Relaxed structures from a DFT study of gaseous HfBr4; name: hafnium tetrabromide

They can include metastable forms and fragments. An ion may have rearranged or come apart. Learned potentials proposed many of the starting structures.

The neutral form of HfBr4 (4 Br and 1 Hf atoms, singlet), relaxed in ωB97X-D3(BJ):
5
pbc="F F F"
Hf 0 0.001 0.002
Br -1.625 -1.12 -1.458
Br 2.188 0.061 -1.111
Br -0.753 2.293 0.453
Br 0.19 -1.236 2.114

The cation of HfBr4 (4 Br and 1 Hf atoms, charge +1, doublet), relaxed in ωB97X-D3(BJ):
5
pbc="F F F"
Hf -0.156 -0.259 0.075
Br -1.774 -1.255 -1.406
Br 1.944 0.625 -1.026
Br -0.178 2.269 0.174
Br 0.165 -1.38 2.183

The anion of HfBr4 (4 Br and 1 Hf atoms, charge -1, doublet), relaxed in ωB97X-D3(BJ):
5
pbc="F F F"
Hf -0.003 0.002 0.001
Br -2.357 0.951 -0.297
Br 1.298 2.187 -0.253
Br 1.577 -1.494 -1.338
Br -0.515 -1.646 1.887
